Relaxed crystal structures

CaZnO2 (Pnma), relaxed in r2SCANh:
{"group": "Pnma", "cell": {"a": 5.568, "b": 3.179, "c": 10.688}, "sites": [["Ca", "4c", 0.1252, 0.25, 0.1414], ["Zn", "4c", 0.3707, 0.25, 0.8885], ["O", "4c", 0.1086, 0.25, 0.7449], ["O", "4c", 0.246, 0.25, 0.4803]]}

Ca7MgZn8O16 (P1), relaxed in r2SCANh:
{"group": "P1", "cell": {"a": 5.53, "b": 6.333, "c": 10.63, "alpha": 90.77, "beta": 89.78, "gamma": 90.9}, "sites": [["Mg", "1a", 0.0732, 0.1548, 0.1452], ["Ca", "1a", 0.114, 0.6385, 0.1412], ["Ca", "1a", 0.3776, 0.3734, 0.6429], ["Ca", "1a", 0.3778, 0.8732, 0.6424], ["Ca", "1a", 0.8743, 0.3772, 0.86], ["Ca", "1a", 0.8749, 0.8782, 0.8612], ["Ca", "1a", 0.6188, 0.1186, 0.3564], ["Ca", "1a", 0.62, 0.6145, 0.3609], ["Zn", "1a", 0.3613, 0.1286, 0.8899], ["Zn", "1a", 0.3762, 0.6293, 0.8922], ["Zn", "1a", 0.1192, 0.368, 0.3879], ["Zn", "1a", 0.133, 0.8759, 0.3852], ["Zn", "1a", 0.6006, 0.3746, 0.1069], ["Zn", "1a", 0.6124, 0.8848, 0.1087], ["Zn", "1a", 0.8768, 0.1211, 0.6093], ["Zn", "1a", 0.8797, 0.6239, 0.6104], ["O", "1a", 0.1082, 0.125, 0.7471], ["O", "1a", 0.1127, 0.6265, 0.7489], ["O", "1a", 0.3649, 0.3406, 0.2413], ["O", "1a", 0.4047, 0.8466, 0.2528], ["O", "1a", 0.8795, 0.3823, 0.2514], ["O", "1a", 0.9097, 0.9105, 0.2466], ["O", "1a", 0.6088, 0.126, 0.7587], ["O", "1a", 0.6121, 0.6266, 0.7549], ["O", "1a", 0.2398, 0.1244, 0.4851], ["O", "1a", 0.2355, 0.6223, 0.4818], ["O", "1a", 0.252, 0.3772, 0.9864], ["O", "1a", 0.2614, 0.8833, 0.988], ["O", "1a", 0.754, 0.369, 0.5194], ["O", "1a", 0.7521, 0.8686, 0.5176], ["O", "1a", 0.7674, 0.1312, 0.0251], ["O", "1a", 0.733, 0.6279, 0.0193]]}

Ca7CuZn8O16 (P1), relaxed in r2SCANh:
{"group": "P1", "cell": {"a": 5.517, "b": 6.356, "c": 10.646, "alpha": 90.32, "beta": 90.35, "gamma": 91.85}, "sites": [["Cu", "1a", 0.0752, 0.1819, 0.1352], ["Ca", "1a", 0.108, 0.6547, 0.1405], ["Ca", "1a", 0.3762, 0.3714, 0.6435], ["Ca", "1a", 0.3767, 0.8735, 0.6439], ["Ca", "1a", 0.8755, 0.3765, 0.8597], ["Ca", "1a", 0.8779, 0.8759, 0.8612], ["Ca", "1a", 0.6196, 0.1228, 0.3543], ["Ca", "1a", 0.6059, 0.6156, 0.373], ["Zn", "1a", 0.3607, 0.1267, 0.8916], ["Zn", "1a", 0.3836, 0.6224, 0.8908], ["Zn", "1a", 0.1099, 0.3681, 0.3848], ["Zn", "1a", 0.1378, 0.8842, 0.3806], ["Zn", "1a", 0.6038, 0.3828, 0.112], ["Zn", "1a", 0.6098, 0.8887, 0.1072], ["Zn", "1a", 0.875, 0.1206, 0.6098], ["Zn", "1a", 0.8836, 0.6239, 0.6091], ["O", "1a", 0.1082, 0.1245, 0.7475], ["O", "1a", 0.115, 0.6246, 0.7489], ["O", "1a", 0.3468, 0.3282, 0.2367], ["O", "1a", 0.4158, 0.8393, 0.2547], ["O", "1a", 0.8576, 0.4198, 0.2593], ["O", "1a", 0.9253, 0.9474, 0.2411], ["O", "1a", 0.6089, 0.1244, 0.7616], ["O", "1a", 0.6154, 0.624, 0.7533], ["O", "1a", 0.2374, 0.129, 0.4844], ["O", "1a", 0.224, 0.6259, 0.4812], ["O", "1a", 0.2502, 0.3714, 0.9884], ["O", "1a", 0.2792, 0.8705, 0.9817], ["O", "1a", 0.7483, 0.3666, 0.5228], ["O", "1a", 0.7481, 0.8699, 0.5181], ["O", "1a", 0.7749, 0.1393, 0.0283], ["O", "1a", 0.7358, 0.6325, 0.0184]]}

Ca7AgZn8O16 (Pm), relaxed in r2SCANh:
{"group": "Pm", "cell": {"a": 5.621, "b": 6.322, "c": 10.735, "beta": 90.15}, "sites": [["Ag", "1a", 0.2337, 0, 0.1299], ["Ca", "1b", 0.1332, 0.5, 0.1401], ["Ca", "2c", 0.3713, 0.2495, 0.64], ["Ca", "2c", 0.8748, 0.2488, 0.8584], ["Ca", "1a", 0.6454, 0, 0.3621], ["Ca", "1b", 0.6387, 0.5, 0.3643], ["Zn", "1a", 0.3801, 0, 0.8899], ["Zn", "1b", 0.3727, 0.5, 0.889], ["Zn", "2c", 0.1447, 0.2461, 0.3837], ["Zn", "2c", 0.6733, 0.2458, 0.1171], ["Zn", "1a", 0.8634, 0, 0.6154], ["Zn", "1b", 0.8667, 0.5, 0.6147], ["O", "1a", 0.1078, 0, 0.7427], ["O", "1b", 0.1085, 0.5, 0.7437], ["O", "2c", 0.4056, 0.2504, 0.2408], ["O", "2c", 0.8956, 0.2591, 0.2613], ["O", "1a", 0.6046, 0, 0.7519], ["O", "1b", 0.606, 0.5, 0.7571], ["O", "1a", 0.2625, 0, 0.4762], ["O", "1b", 0.2579, 0.5, 0.4753], ["O", "2c", 0.2367, 0.2517, 0.9764], ["O", "2c", 0.7541, 0.2505, 0.5225], ["O", "1a", 0.7102, 0, 0.009], ["O", "1b", 0.7499, 0.5, 0.0197]]}

Ca7AgZn8O16 (Pmn21), relaxed in r2SCANh:
{"group": "Pmn2_1", "cell": {"a": 6.356, "b": 21.3, "c": 5.577}, "sites": [["Ag", "2a", 0, 0.9397, 0.1071], ["Ca", "2a", 0, 0.0545, 0.6217], ["Ca", "4b", 0.2493, 0.8049, 0.8734], ["Ca", "4b", 0.2489, 0.6963, 0.3748], ["Ca", "2a", 0, 0.5544, 0.6245], ["Ca", "2a", 0, 0.4456, 0.1243], ["Zn", "4b", 0.2514, 0.9315, 0.6218], ["Zn", "2a", 0, 0.8228, 0.3796], ["Zn", "2a", 0, 0.1801, 0.8712], ["Zn", "2a", 0, 0.6816, 0.8711], ["Zn", "2a", 0, 0.3191, 0.3733], ["Zn", "4b", 0.2499, 0.5696, 0.1276], ["O", "4b", 0.2739, 1.0036, 0.4084], ["O", "2a", 0, 0.8808, 0.6939], ["O", "2a", 0, 0.1147, 0.2382], ["O", "4b", 0.2531, 0.8673, 0.2454], ["O", "2a", 0, 0.7493, 0.109], ["O", "2a", 0, 0.251, 0.6083], ["O", "2a", 0, 0.7512, 0.6074], ["O", "2a", 0, 0.2467, 0.108], ["O", "4b", 0.2505, 0.635, 0.7559], ["O", "2a", 0, 0.6156, 0.2458], ["O", "2a", 0, 0.3842, 0.7442], ["O", "4b", 0.2499, 0.5024, 0.8907]]}

Ca7MgZn8O16 (Pmn21), no spin, relaxed in r2SCANh:
{"group": "Pmn2_1", "cell": {"a": 6.327, "b": 21.254, "c": 5.567}, "sites": [["Mg", "2a", 0, 0.9337, 0.0747], ["Ca", "2a", 0, 0.0514, 0.6541], ["Ca", "4b", 0.2503, 0.8052, 0.8746], ["Ca", "4b", 0.25, 0.6972, 0.3749], ["Ca", "2a", 0, 0.5546, 0.6228], ["Ca", "2a", 0, 0.4453, 0.1231], ["Zn", "4b", 0.2551, 0.9351, 0.6429], ["Zn", "2a", 0, 0.8225, 0.3761], ["Zn", "2a", 0, 0.1761, 0.8781], ["Zn", "2a", 0, 0.6815, 0.8728], ["Zn", "2a", 0, 0.318, 0.3735], ["Zn", "4b", 0.2499, 0.5698, 0.1263], ["O", "4b", 0.2746, 1.0076, 0.4383], ["O", "2a", 0, 0.8857, 0.7487], ["O", "2a", 0, 0.1176, 0.2209], ["O", "4b", 0.241, 0.8703, 0.2441], ["O", "2a", 0, 0.7488, 0.1092], ["O", "2a", 0, 0.2496, 0.6111], ["O", "2a", 0, 0.7543, 0.608], ["O", "2a", 0, 0.2469, 0.1072], ["O", "4b", 0.2501, 0.6355, 0.7544], ["O", "2a", 0, 0.616, 0.2451], ["O", "2a", 0, 0.3835, 0.7427], ["O", "4b", 0.2498, 0.5025, 0.8889]]}

Ca7CuZn8O16 (P21), relaxed in r2SCANh:
{"group": "P2_1", "cell": {"a": 10.65, "b": 5.519, "c": 12.673, "beta": 89.73}, "sites": [["Cu", "2a", 0.8779, 0.0946, 0.1468], ["Ca", "2a", 0.8932, 0.1004, 0.3739], ["Ca", "2a", 0.8857, 0.1074, 0.6245], ["Ca", "2a", 0.8919, 0.1348, 0.8846], ["Ca", "2a", 0.6107, 0.8811, -0.0003], ["Ca", "2a", 0.6094, 0.8728, 0.2497], ["Ca", "2a", 0.607, 0.8724, 0.5004], ["Ca", "2a", 0.6083, 0.8774, 0.7508], ["Zn", "2a", 0.6412, 0.3649, 0.1234], ["Zn", "2a", 0.6435, 0.3744, 0.3744], ["Zn", "2a", 0.6398, 0.3765, 0.6258], ["Zn", "2a", 0.6364, 0.3775, 0.874], ["Zn", "2a", 0.8666, 0.6493, -0.0005], ["Zn", "2a", 0.8644, 0.6141, 0.2464], ["Zn", "2a", 0.8611, 0.6081, 0.5011], ["Zn", "2a", 0.8647, 0.6153, 0.7576], ["O", "2a", 0.0143, 0.4644, 0.9641], ["O", "2a", 0.9836, 0.3511, 0.2239], ["O", "2a", 0.9962, 0.3701, 0.492], ["O", "2a", 0.9882, 0.3562, 0.736], ["O", "2a", 0.7322, 0.2799, 0.9966], ["O", "2a", 0.7366, 0.24, 0.2463], ["O", "2a", 0.7315, 0.246, 0.5002], ["O", "2a", 0.7276, 0.2524, 0.7507], ["O", "2a", 0.7765, 0.7772, 0.1269], ["O", "2a", 0.7686, 0.7222, 0.3743], ["O", "2a", 0.7705, 0.7305, 0.628], ["O", "2a", 0.7682, 0.7582, 0.8759], ["O", "2a", 0.5105, 0.6123, 0.1244], ["O", "2a", 0.5056, 0.6079, 0.3749], ["O", "2a", 0.5022, 0.61, 0.6251], ["O", "2a", 0.5026, 0.6139, 0.8743]]}

Ca7Zn8PdO16 (Pmn21), relaxed in r2SCANh:
{"group": "Pmn2_1", "cell": {"a": 6.291, "b": 21.456, "c": 5.626}, "sites": [["Pd", "2a", 0, 0.9319, 0.2546], ["Ca", "2a", 0, 0.0564, 0.6194], ["Ca", "4b", 0.2474, 0.8045, 0.872], ["Ca", "4b", 0.2505, 0.6948, 0.3739], ["Ca", "2a", 0, 0.5546, 0.633], ["Ca", "2a", 0, 0.4453, 0.1338], ["Zn", "4b", 0.2463, 0.9347, 0.6567], ["Zn", "2a", 0, 0.8167, 0.3775], ["Zn", "2a", 0, 0.18, 0.8723], ["Zn", "2a", 0, 0.6807, 0.8705], ["Zn", "2a", 0, 0.3181, 0.3702], ["Zn", "4b", 0.2502, 0.5683, 0.1388], ["O", "4b", 0.2303, 0.9902, 0.367], ["O", "2a", 0, 0.8798, 0.719], ["O", "2a", 0, 0.1143, 0.2388], ["O", "4b", 0.2481, 0.8634, 0.2302], ["O", "2a", 0, 0.7463, 0.1091], ["O", "2a", 0, 0.2521, 0.6085], ["O", "2a", 0, 0.7499, 0.6079], ["O", "2a", 0, 0.2463, 0.1057], ["O", "4b", 0.2515, 0.635, 0.7556], ["O", "2a", 0, 0.6143, 0.2541], ["O", "2a", 0, 0.3852, 0.7535], ["O", "4b", 0.2499, 0.503, 0.9]]}

Ca7CuZn8O16 (Pmn21), relaxed in r2SCANh:
{"group": "Pmn2_1", "cell": {"a": 6.279, "b": 21.416, "c": 5.617}, "sites": [["Cu", "2a", 0, 0.9316, 0.2679], ["Ca", "2a", 0, 0.0558, 0.6325], ["Ca", "4b", 0.2471, 0.8061, 0.8721], ["Ca", "4b", 0.2503, 0.6952, 0.3736], ["Ca", "2a", 0, 0.5548, 0.6314], ["Ca", "2a", 0, 0.4452, 0.1323], ["Zn", "4b", 0.2526, 0.9369, 0.6682], ["Zn", "2a", 0, 0.8167, 0.3756], ["Zn", "2a", 0, 0.1801, 0.8649], ["Zn", "2a", 0, 0.6812, 0.8698], ["Zn", "2a", 0, 0.3173, 0.3675], ["Zn", "4b", 0.2503, 0.5686, 0.1371], ["O", "4b", 0.2225, 0.9877, 0.3761], ["O", "2a", 0, 0.8838, 0.7165], ["O", "2a", 0, 0.1135, 0.2565], ["O", "4b", 0.2422, 0.8646, 0.2381], ["O", "2a", 0, 0.7465, 0.1089], ["O", "2a", 0, 0.2515, 0.6066], ["O", "2a", 0, 0.7512, 0.6095], ["O", "2a", 0, 0.2452, 0.1047], ["O", "4b", 0.2515, 0.6353, 0.754], ["O", "2a", 0, 0.6147, 0.2533], ["O", "2a", 0, 0.3848, 0.7527], ["O", "4b", 0.2499, 0.5031, 0.8983]]}

Ca7CuZn8O16 (Pmn21), relaxed in PBEsol:
{"group": "Pmn2_1", "cell": {"a": 6.269, "b": 21.362, "c": 5.591}, "sites": [["Cu", "2a", 0, 0.932, 0.2591], ["Ca", "2a", 0, 0.0557, 0.6235], ["Ca", "4b", 0.2473, 0.8049, 0.8752], ["Ca", "4b", 0.2503, 0.696, 0.3762], ["Ca", "2a", 0, 0.5542, 0.6284], ["Ca", "2a", 0, 0.4458, 0.1292], ["Zn", "4b", 0.2509, 0.9358, 0.6581], ["Zn", "2a", 0, 0.8184, 0.382], ["Zn", "2a", 0, 0.1784, 0.8747], ["Zn", "2a", 0, 0.6802, 0.8748], ["Zn", "2a", 0, 0.3185, 0.3742], ["Zn", "4b", 0.2502, 0.5695, 0.1318], ["O", "4b", 0.2236, 0.9883, 0.3672], ["O", "2a", 0, 0.8822, 0.7151], ["O", "2a", 0, 0.1147, 0.2471], ["O", "4b", 0.2438, 0.8651, 0.234], ["O", "2a", 0, 0.7467, 0.1115], ["O", "2a", 0, 0.2514, 0.6104], ["O", "2a", 0, 0.751, 0.612], ["O", "2a", 0, 0.2456, 0.1083], ["O", "4b", 0.2515, 0.6344, 0.754], ["O", "2a", 0, 0.6155, 0.2538], ["O", "2a", 0, 0.3839, 0.752], ["O", "4b", 0.2498, 0.5029, 0.8952]]}

Ca7Zn8NiO16 (Pmn21), no spin, relaxed in r2SCANh:
{"group": "Pmn2_1", "cell": {"a": 6.253, "b": 21.352, "c": 5.614}, "sites": [["Ni", "2a", 0, 0.9313, 0.2571], ["Ca", "2a", 0, 0.0554, 0.6072], ["Ca", "4b", 0.246, 0.8063, 0.8735], ["Ca", "4b", 0.2506, 0.6961, 0.375], ["Ca", "2a", 0, 0.555, 0.6305], ["Ca", "2a", 0, 0.445, 0.1317], ["Zn", "4b", 0.2492, 0.9363, 0.6427], ["Zn", "2a", 0, 0.8186, 0.3808], ["Zn", "2a", 0, 0.1766, 0.8743], ["Zn", "2a", 0, 0.6814, 0.8729], ["Zn", "2a", 0, 0.3165, 0.3715], ["Zn", "4b", 0.2503, 0.569, 0.1354], ["O", "4b", 0.2141, 0.9872, 0.3469], ["O", "2a", 0, 0.8826, 0.7127], ["O", "2a", 0, 0.1143, 0.23], ["O", "4b", 0.2383, 0.8673, 0.2307], ["O", "2a", 0, 0.7474, 0.1107], ["O", "2a", 0, 0.2495, 0.6095], ["O", "2a", 0, 0.7515, 0.6105], ["O", "2a", 0, 0.2447, 0.1057], ["O", "4b", 0.2519, 0.6356, 0.756], ["O", "2a", 0, 0.6153, 0.2533], ["O", "2a", 0, 0.3839, 0.7516], ["O", "4b", 0.2498, 0.503, 0.8973]]}

Ca7CuZn8O16 (P21), relaxed in r2SCANh:
{"group": "P2_1", "cell": {"a": 21.281, "b": 5.51, "c": 6.334, "beta": 89.84}, "sites": [["Cu", "2a", 0.9367, 0.0837, 0.2926], ["Ca", "2a", 0.9469, 0.1157, 0.7693], ["Ca", "2a", 0.8066, 0.8783, -0.0007], ["Ca", "2a", 0.806, 0.8744, 0.4998], ["Ca", "2a", 0.6973, 0.3769, -0.0018], ["Ca", "2a", 0.697, 0.3765, 0.4982], ["Ca", "2a", 0.5545, 0.6191, 0.2495], ["Ca", "2a", 0.5546, 0.619, 0.7495], ["Zn", "2a", 0.9329, 0.626, 0.0023], ["Zn", "2a", 0.9356, 0.6132, 0.5096], ["Zn", "2a", 0.8219, 0.3662, 0.2476], ["Zn", "2a", 0.8215, 0.38, 0.7452], ["Zn", "2a", 0.6816, 0.8733, 0.2483], ["Zn", "2a", 0.6815, 0.8759, 0.7486], ["Zn", "2a", 0.5702, 0.1213, -0.0003], ["Zn", "2a", 0.5702, 0.1209, 0.499], ["O", "2a", 0.0071, 0.4448, 0.9192], ["O", "2a", 0.9884, 0.335, 0.4242], ["O", "2a", 0.8682, 0.2763, 0.994], ["O", "2a", 0.8674, 0.2397, 0.4946], ["O", "2a", 0.8894, 0.7655, 0.2596], ["O", "2a", 0.8849, 0.7409, 0.751], ["O", "2a", 0.7556, 0.6105, 0.2479], ["O", "2a", 0.7528, 0.6129, 0.7467], ["O", "2a", 0.749, 0.1107, 0.2475], ["O", "2a", 0.7495, 0.1134, 0.7495], ["O", "2a", 0.6353, 0.754, -0.0007], ["O", "2a", 0.6352, 0.7546, 0.4983], ["O", "2a", 0.6164, 0.242, 0.2489], ["O", "2a", 0.6165, 0.2405, 0.7489], ["O", "2a", 0.5024, 0.8839, 0.0001], ["O", "2a", 0.5023, 0.8838, 0.4999]]}

Ca7CuZn8O16 (Pmn21), relaxed in r2SCANh:
{"group": "Pmn2_1", "cell": {"a": 6.355, "b": 21.162, "c": 5.518}, "sites": [["Zn", "2a", 0, 0.9343, 0.066], ["Ca", "2a", 0, 0.052, 0.6432], ["Ca", "4b", 0.2485, 0.8066, 0.9], ["Ca", "4b", 0.248, 0.6981, 0.4067], ["Ca", "2a", 0, 0.5543, 0.6447], ["Ca", "2a", 0, 0.4453, 0.145], ["Zn", "4b", 0.2517, 0.9338, 0.6146], ["Zn", "2a", 0, 0.8254, 0.3985], ["Cu", "2a", 0, 0.1798, 0.9145], ["Zn", "2a", 0, 0.6821, 0.8997], ["Zn", "2a", 0, 0.3189, 0.4155], ["Zn", "4b", 0.2482, 0.5709, 0.1442], ["O", "4b", 0.275, 1.0097, 0.42], ["O", "2a", 0, 0.8835, 0.7314], ["O", "2a", 0, 0.1206, 0.1977], ["O", "4b", 0.2367, 0.8736, 0.2504], ["O", "2a", 0, 0.7497, 0.136], ["O", "2a", 0, 0.2449, 0.6528], ["O", "2a", 0, 0.7537, 0.6337], ["O", "2a", 0, 0.2498, 0.148], ["O", "4b", 0.2503, 0.6348, 0.7876], ["O", "2a", 0, 0.6165, 0.2728], ["O", "2a", 0, 0.3812, 0.7582], ["O", "4b", 0.249, 0.5016, 0.9094]]}
